Relaxed structures: ZnWN2

In ZnWN2, every Zn atom was replaced by Mg or Cd. Each began in the structure of ZnWN2, and the atoms and the lattice relaxed within its symmetry.

ZnWN2 (P63mc), relaxed in r2SCAN (our DFT code):
{"group": "P6_3mc", "cell": {"a": 2.917, "c": 11.454}, "sites": [["N", "2b", "1/3", "2/3", 0.6136], ["N", "2b", "1/3", "2/3", 0.8366], ["W", "2b", "1/3", "2/3", 0.2304], ["Zn", "2b", "1/3", "2/3", 0.0004]]}

ZnWN2 (P63mc), relaxed in PBEsol (our DFT code):
{"group": "P6_3mc", "cell": {"a": 2.904, "c": 11.442}, "sites": [["N", "2b", "1/3", "2/3", 0.6143], ["N", "2b", "1/3", "2/3", 0.8364], ["W", "2b", "1/3", "2/3", 0.2303], ["Zn", "2b", "1/3", "2/3", 0.0001]]}

ZnWN2 (P63mc), relaxed in rev-vdW-DF2 (VASP):
{"group": "P6_3mc", "cell": {"a": 2.925, "c": 11.544}, "sites": [["N", "2b", "1/3", "2/3", 0.6145], ["N", "2b", "1/3", "2/3", 0.8362], ["W", "2b", "1/3", "2/3", 0.2304], ["Zn", "2b", "1/3", "2/3", 0.9999]]}

ZnWN2 (P63mc), relaxed in BEEF-vdW (VASP):
{"group": "P6_3mc", "cell": {"a": 2.945, "c": 11.633}, "sites": [["N", "2b", "1/3", "2/3", 0.6152], ["N", "2b", "1/3", "2/3", 0.8355], ["W", "2b", "1/3", "2/3", 0.2304], ["Zn", "2b", "1/3", "2/3", 0.9998]]}

ZnWN2 (P63mc), relaxed in r2SCAN+SOC (our DFT code):
{"group": "P6_3mc", "cell": {"a": 2.916, "c": 11.454}, "sites": [["N", "2b", "1/3", "2/3", 0.6136], ["N", "2b", "1/3", "2/3", 0.8366], ["W", "2b", "1/3", "2/3", 0.2305], ["Zn", "2b", "1/3", "2/3", 0.0004]]}

ZnWN2 (P63mc), relaxed in HSE06 (our DFT code):
{"group": "P6_3mc", "cell": {"a": 2.909, "c": 11.449}, "sites": [["N", "2b", "1/3", "2/3", 0.6144], ["N", "2b", "1/3", "2/3", 0.836], ["W", "2b", "1/3", "2/3", 0.2303], ["Zn", "2b", "1/3", "2/3", 0.0002]]}

MgWN2 (P63mc), unstable to distortion according to a learned potential, relaxed in PBEsol (our DFT code):
{"group": "P6_3mc", "cell": {"a": 2.925, "c": 11.623}, "sites": [["Mg", "2b", "1/3", "2/3", 0.0024], ["N", "2b", "1/3", "2/3", 0.6142], ["N", "2b", "1/3", "2/3", 0.8342], ["W", "2b", "1/3", "2/3", 0.2302]]}

MgWN2 (P63mc), unstable to distortion according to a learned potential, relaxed in BEEF-vdW (VASP):
{"group": "P6_3mc", "cell": {"a": 2.958, "c": 11.698}, "sites": [["Mg", "2b", "1/3", "2/3", 0.0029], ["N", "2b", "1/3", "2/3", 0.6126], ["N", "2b", "1/3", "2/3", 0.8351], ["W", "2b", "1/3", "2/3", 0.2304]]}

MgWN2 (P63mc), unstable to distortion according to a learned potential, relaxed in r2SCAN+SOC (our DFT code):
{"group": "P6_3mc", "cell": {"a": 2.935, "c": 11.597}, "sites": [["Mg", "2b", "1/3", "2/3", 0.0029], ["N", "2b", "1/3", "2/3", 0.6128], ["N", "2b", "1/3", "2/3", 0.8349], ["W", "2b", "1/3", "2/3", 0.2304]]}

MgWN2 (P63mc), unstable to distortion according to a learned potential, relaxed in HSE06 (our DFT code):
{"group": "P6_3mc", "cell": {"a": 2.924, "c": 11.568}, "sites": [["Mg", "2b", "1/3", "2/3", 0.0027], ["N", "2b", "1/3", "2/3", 0.6135], ["N", "2b", "1/3", "2/3", 0.8346], ["W", "2b", "1/3", "2/3", 0.2302]]}

CdWN2 (P63mc), relaxed in PBEsol (our DFT code):
{"group": "P6_3mc", "cell": {"a": 2.948, "c": 12.597}, "sites": [["Cd", "2b", "1/3", "2/3", 0.9945], ["N", "2b", "1/3", "2/3", 0.6316], ["N", "2b", "1/3", "2/3", 0.8242], ["W", "2b", "1/3", "2/3", 0.2307]]}

CdWN2 (P63mc), relaxed in rev-vdW-DF2 (VASP):
{"group": "P6_3mc", "cell": {"a": 2.969, "c": 12.779}, "sites": [["Cd", "2b", "1/3", "2/3", 0.9941], ["N", "2b", "1/3", "2/3", 0.6327], ["N", "2b", "1/3", "2/3", 0.8234], ["W", "2b", "1/3", "2/3", 0.2308]]}

CdWN2 (P63mc), relaxed in BEEF-vdW (VASP):
{"group": "P6_3mc", "cell": {"a": 2.989, "c": 13.016}, "sites": [["Cd", "2b", "1/3", "2/3", 0.9933], ["N", "2b", "1/3", "2/3", 0.6353], ["N", "2b", "1/3", "2/3", 0.8216], ["W", "2b", "1/3", "2/3", 0.2308]]}

CdWN2 (P63mc), relaxed in r2SCAN+SOC (our DFT code):
{"group": "P6_3mc", "cell": {"a": 2.959, "c": 12.639}, "sites": [["Cd", "2b", "1/3", "2/3", 0.9947], ["N", "2b", "1/3", "2/3", 0.6312], ["N", "2b", "1/3", "2/3", 0.8243], ["W", "2b", "1/3", "2/3", 0.2309]]}

CdWN2 (P63mc), relaxed in HSE06 (our DFT code):
{"group": "P6_3mc", "cell": {"a": 2.953, "c": 12.524}, "sites": [["Cd", "2b", "1/3", "2/3", 0.9952], ["N", "2b", "1/3", "2/3", 0.6301], ["N", "2b", "1/3", "2/3", 0.8249], ["W", "2b", "1/3", "2/3", 0.2308]]}

CdWN2 (P63mc), held on the lattice of ZnWN2, relaxed in r2SCAN (our DFT code):
{"group": "P6_3mc", "cell": {"a": 2.917, "c": 11.454}, "sites": [["Cd", "2b", "1/3", "2/3", 0.9977], ["N", "2b", "1/3", "2/3", 0.6234], ["N", "2b", "1/3", "2/3", 0.8287], ["W", "2b", "1/3", "2/3", 0.2312]]}

CdWN2 (P63mc), held on the lattice of ZnWN2, relaxed in PBEsol (our DFT code):
{"group": "P6_3mc", "cell": {"a": 2.904, "c": 11.442}, "sites": [["Cd", "2b", "1/3", "2/3", 0.9975], ["N", "2b", "1/3", "2/3", 0.6238], ["N", "2b", "1/3", "2/3", 0.8286], ["W", "2b", "1/3", "2/3", 0.2311]]}

CdWN2 (P63mc), held on the lattice of ZnWN2, relaxed in BEEF-vdW (VASP):
{"group": "P6_3mc", "cell": {"a": 2.945, "c": 11.631}, "sites": [["Cd", "2b", "1/3", "2/3", 0.9972], ["N", "2b", "1/3", "2/3", 0.625], ["N", "2b", "1/3", "2/3", 0.8276], ["W", "2b", "1/3", "2/3", 0.2312]]}

CdWN2 (P63mc), held on the lattice of ZnWN2, relaxed in r2SCAN+SOC (our DFT code):
{"group": "P6_3mc", "cell": {"a": 2.916, "c": 11.454}, "sites": [["Cd", "2b", "1/3", "2/3", 0.9977], ["N", "2b", "1/3", "2/3", 0.6234], ["N", "2b", "1/3", "2/3", 0.8287], ["W", "2b", "1/3", "2/3", 0.2313]]}

CdWN2 (P63mc), held on the lattice of ZnWN2, relaxed in HSE06 (our DFT code):
{"group": "P6_3mc", "cell": {"a": 2.909, "c": 11.45}, "sites": [["Cd", "2b", "1/3", "2/3", 0.9977], ["N", "2b", "1/3", "2/3", 0.6234], ["N", "2b", "1/3", "2/3", 0.8288], ["W", "2b", "1/3", "2/3", 0.2311]]}
